Relaxed surfaces of W2ReC3 (P-62c)

Miller indices refer to the conventional cell with roughly a = 5.0 Å, c = 5.6 Å. A slab's termination, or an adsorbate's site, needn't be the most stable one. Unless it was free, the lattice is the bulk crystal's, which may come from another functional.

A (11-20) slab (30 C, 10 Re and 20 W atoms), relaxed in r2SCAN with the first 24 atoms held:
60
Lattice="5.6249 0 0 0 8.7004 0 0 0 25.6251" pbc="T T F"
W 1.406 0 10.72
W 4.219 0 10.72
W 1.406 2.9 10.72
Re 4.219 2.9 10.72
Re 1.406 5.8 10.72
W 4.219 5.8 10.72
C 0 0 12.398
C 2.812 0 12.398
C 0 2.897 12.393
C 2.812 2.897 12.393
C 0 5.803 12.393
C 2.812 5.803 12.393
Re 1.406 1.45 13.232
W 4.219 1.45 13.232
W 1.406 4.35 13.232
W 4.219 4.35 13.232
W 1.406 7.25 13.232
Re 4.219 7.25 13.232
C 0 1.453 14.905
C 2.812 1.453 14.905
C 0 4.35 14.909
C 2.812 4.35 14.909
C 0 7.248 14.905
C 2.812 7.248 14.905
C 0 0 7.527
C 2.812 0 7.527
C 0.019 2.879 7.545
C 2.793 2.879 7.545
C 2.831 5.821 7.545
C 5.606 5.821 7.545
W 4.219 1.434 8.161
Re 1.406 1.46 8.242
W 1.406 4.342 8.19
W 4.219 4.358 8.19
Re 4.219 7.24 8.242
W 1.406 7.266 8.161
C 0.004 1.457 9.908
C 2.808 1.457 9.908
C 0 4.35 9.896
C 2.812 4.35 9.896
C 2.817 7.244 9.908
C 5.62 7.244 9.908
W 1.406 0.001 15.749
W 4.219 -0.001 15.749
W 1.406 2.9 15.747
W 4.219 5.8 15.747
Re 4.219 2.902 15.753
Re 1.406 5.798 15.753
C 0 0 17.444
C 2.812 0 17.444
C 2.826 2.9 17.445
C 5.612 2.9 17.445
C 0.013 5.8 17.445
C 2.799 5.8 17.445
Re 1.406 1.45 18.106
Re 4.219 7.251 18.106
W 4.219 1.451 18.193
W 1.406 4.349 18.178
W 4.219 4.352 18.178
W 1.406 7.25 18.193

A (10-10) slab (18 C, 6 Re and 12 W atoms), relaxed in r2SCAN:
36
Lattice="5.0232 0 0 0 5.6249 0 0 0 26.3459" pbc="T T F"
W 0.083 1.406 7.472
C 1.556 2.818 7.493
Re 0.112 4.219 7.539
C 1.556 5.619 7.493
C 4.178 0.004 8.835
W 2.524 1.406 8.789
C 4.178 2.808 8.835
W 2.529 4.219 8.796
C 1.679 0.001 10.277
Re 5.016 1.406 10.279
C 1.679 2.812 10.277
W 0.001 4.219 10.285
C 4.188 0.001 11.728
W 2.517 1.406 11.714
C 4.188 2.811 11.728
Re 2.52 4.219 11.715
C 1.679 0 13.173
W 0.004 1.406 13.174
C 1.679 2.812 13.173
W 0.004 4.219 13.172
Re 2.52 1.406 14.631
C 4.188 2.814 14.618
W 2.517 4.219 14.632
C 4.188 5.624 14.618
C 1.679 -0.001 16.069
W 0.001 1.406 16.061
C 1.679 2.813 16.069
Re 5.016 4.219 16.067
C 4.178 2.817 17.511
C 4.178 5.621 17.511
W 2.529 1.406 17.55
W 2.524 4.219 17.557
Re 0.112 1.406 18.807
C 1.556 0.006 18.852
C 1.556 2.807 18.852
W 0.083 4.219 18.873

A (11-21) slab (30 C, 10 Re and 20 W atoms), relaxed in r2SCAN with the first 24 atoms held:
60
Lattice="7.5413 0 0 2.5225 7.1069 0 0 0 25.2526" pbc="T T F"
C 7.407 1.684 10.81
C 5.734 4.05 10.814
C 4.065 6.417 10.81
W 5.244 1.928 11.003
Re 3.571 4.297 11.003
W 9.44 6.666 11.003
C 3.64 0.792 11.957
C 1.964 3.165 11.957
C 7.832 5.531 11.961
W 1.474 1.041 12.149
Re 7.342 3.41 12.149
W 5.669 5.779 12.149
C 5.738 2.273 13.103
C 4.062 4.647 13.103
C 9.93 7.012 13.108
Re 5.244 0.153 13.296
W 3.571 2.522 13.296
W 1.898 4.891 13.296
C 1.964 1.387 14.254
C 7.835 3.755 14.25
C 6.159 6.128 14.25
W 7.342 1.634 14.443
W 5.669 4.003 14.443
Re 3.996 6.372 14.443
C 5.179 1.867 7.568
C 3.475 4.236 7.559
C 9.357 6.617 7.565
W 3.16 2.23 7.664
Re 9.04 4.622 7.719
W 7.35 6.962 7.667
C 1.557 1.102 8.506
C 7.441 3.464 8.513
C 5.758 5.854 8.517
Re 6.903 1.325 8.686
W 5.252 3.701 8.672
W 3.599 6.098 8.666
C 5.3 0.201 9.694
C 3.632 2.56 9.687
C 1.957 4.927 9.704
Re 3.133 0.436 9.892
W 1.449 2.794 9.865
W 7.319 5.17 9.877
C 5.751 0.505 15.387
C 4.065 2.883 15.392
C 2.409 5.246 15.394
W 3.582 0.75 15.574
Re 1.9 3.112 15.586
W 7.77 5.495 15.578
C 7.829 1.973 16.598
C 6.149 4.344 16.571
C 4.472 6.717 16.585
Re 5.685 2.241 16.685
W 4.007 4.604 16.748
W 9.866 6.97 16.736
C 4.1 1.113 17.598
C 2.387 3.463 17.585
C 8.256 5.834 17.616
Re 6.198 6.162 17.723
W 2.037 1.399 17.782
W 7.843 3.788 17.78

A (21-30) slab (42 C, 14 Re and 28 W atoms), relaxed in r2SCAN with the first 32 atoms held:
84
Lattice="5.6249 0 0 0 13.2901 0 0 0 26.2516" pbc="T T F"
C 0 4.111 11.208
C 2.812 4.111 11.208
W 1.406 8.544 11.209
Re 4.219 8.544 11.209
C 0 1.266 11.76
C 2.812 1.266 11.76
W 1.406 5.696 11.757
W 4.219 5.696 11.757
Re 1.406 2.848 12.305
W 4.219 2.848 12.305
C 0 11.71 12.303
C 2.812 11.71 12.303
W 1.406 0 12.853
Re 4.219 0 12.853
C 0 8.857 12.852
C 2.812 8.857 12.852
C 0 6.013 13.404
C 2.812 6.013 13.404
W 1.406 10.442 13.401
W 4.219 10.442 13.401
C 0 3.167 13.947
C 2.812 3.167 13.947
Re 1.406 7.594 13.949
W 4.219 7.594 13.949
C 0 0.314 14.496
C 2.812 0.314 14.496
W 1.406 4.746 14.497
Re 4.219 4.746 14.497
W 1.406 1.899 15.045
W 4.219 1.899 15.045
C 0 10.759 15.048
C 2.812 10.759 15.048
C 2.818 10.797 7.566
C 5.619 10.797 7.566
Re 4.219 12.149 8.015
W 1.406 12.196 7.97
C 0.017 7.893 8.086
C 2.795 7.893 8.086
W 1.406 9.406 8.444
W 4.219 9.411 8.482
C 2.814 5.079 8.609
C 5.624 5.079 8.609
W 4.219 6.588 8.962
Re 1.406 6.629 9.063
C 2.827 2.264 9.158
C 5.61 2.264 9.158
W 1.406 3.798 9.494
Re 4.219 3.795 9.598
C 0.003 12.67 9.561
C 2.809 12.67 9.561
W 1.406 0.975 10.083
W 4.219 0.987 10.064
C 2.816 9.806 10.128
C 5.622 9.806 10.128
C 0.007 6.965 10.681
C 2.806 6.965 10.681
Re 1.406 11.405 10.659
W 4.219 11.397 10.655
C 0 7.917 15.595
C 2.813 7.917 15.595
Re 1.406 12.342 15.6
W 4.219 12.341 15.595
W 1.406 9.516 16.141
Re 4.219 9.52 16.144
C 2.821 5.054 16.167
C 5.616 5.054 16.167
C 2.819 2.21 16.699
C 5.618 2.21 16.699
W 1.406 6.629 16.724
W 4.219 6.636 16.734
Re 1.406 3.745 17.08
W 4.219 3.762 17.163
C 0.011 12.682 17.252
C 2.801 12.682 17.252
Re 4.219 0.936 17.646
W 1.406 0.959 17.726
C 2.817 9.873 17.796
C 5.62 9.873 17.796
C 0.007 7.163 18.264
C 2.806 7.163 18.264
W 1.406 11.411 18.261
W 4.219 11.398 18.253
Re 1.406 8.54 18.699
W 4.219 8.551 18.771

A (11-22) slab (36 C, 12 Re and 24 W atoms), relaxed in r2SCAN with the first 24 atoms held:
72
Lattice="7.5413 0 0 0 8.7004 0 0 0 24.4212" pbc="T T F"
W 5.244 0 11.117
W 1.474 1.45 11.117
W 5.244 2.9 11.117
W 1.474 4.35 11.117
Re 5.244 5.8 11.117
Re 1.474 7.25 11.117
C 3.078 0 11.431
C 6.852 1.453 11.428
C 3.081 2.897 11.428
C 6.849 4.35 11.431
C 3.081 5.803 11.428
C 6.852 7.248 11.428
W 7.342 0 12.99
Re 3.571 1.45 12.99
Re 7.342 2.9 12.99
W 3.571 4.35 12.99
W 7.342 5.8 12.99
W 3.571 7.25 12.99
C 5.176 0 13.305
C 1.408 1.453 13.301
C 5.179 2.897 13.301
C 1.405 4.35 13.305
C 5.179 5.803 13.301
C 1.408 7.248 13.301
W 4.812 1.445 7.442
W 1.042 2.906 7.442
W 4.808 4.357 7.445
W 1.037 8.693 7.445
Re 1.049 5.796 7.49
Re 4.82 7.255 7.49
C 6.432 0.002 7.674
C 2.666 1.461 7.686
C 6.436 2.889 7.686
C 2.661 4.348 7.674
C 6.423 5.808 7.683
C 2.652 7.242 7.683
Re 6.907 1.45 9.243
Re 3.136 2.9 9.243
W 6.904 4.353 9.234
W 3.145 5.802 9.232
W 6.916 7.249 9.232
W 3.134 8.698 9.234
C 0.985 0.007 9.541
C 4.762 1.455 9.54
C 0.991 2.895 9.54
C 4.756 4.343 9.541
C 0.984 5.799 9.552
C 4.754 7.251 9.552
W 1.906 0.001 14.886
W 5.68 1.453 14.882
W 1.909 2.898 14.882
W 5.676 4.349 14.886
Re 1.889 5.799 14.892
Re 5.659 7.252 14.892
C 3.519 1.438 15.151
C 7.29 2.912 15.151
C 3.509 4.364 15.165
C 7.282 5.803 15.176
C 3.511 7.248 15.176
C 7.28 8.687 15.165
W 4.053 0.042 16.713
Re 0.269 1.463 16.657
Re 4.04 2.887 16.657
W 0.283 4.308 16.713
W 4.044 5.774 16.734
W 0.273 7.276 16.734
C 1.746 0.042 17.007
C 5.562 1.487 16.995
C 1.792 2.863 16.995
C 5.516 4.308 17.007
C 1.751 5.798 16.993
C 5.522 7.252 16.993
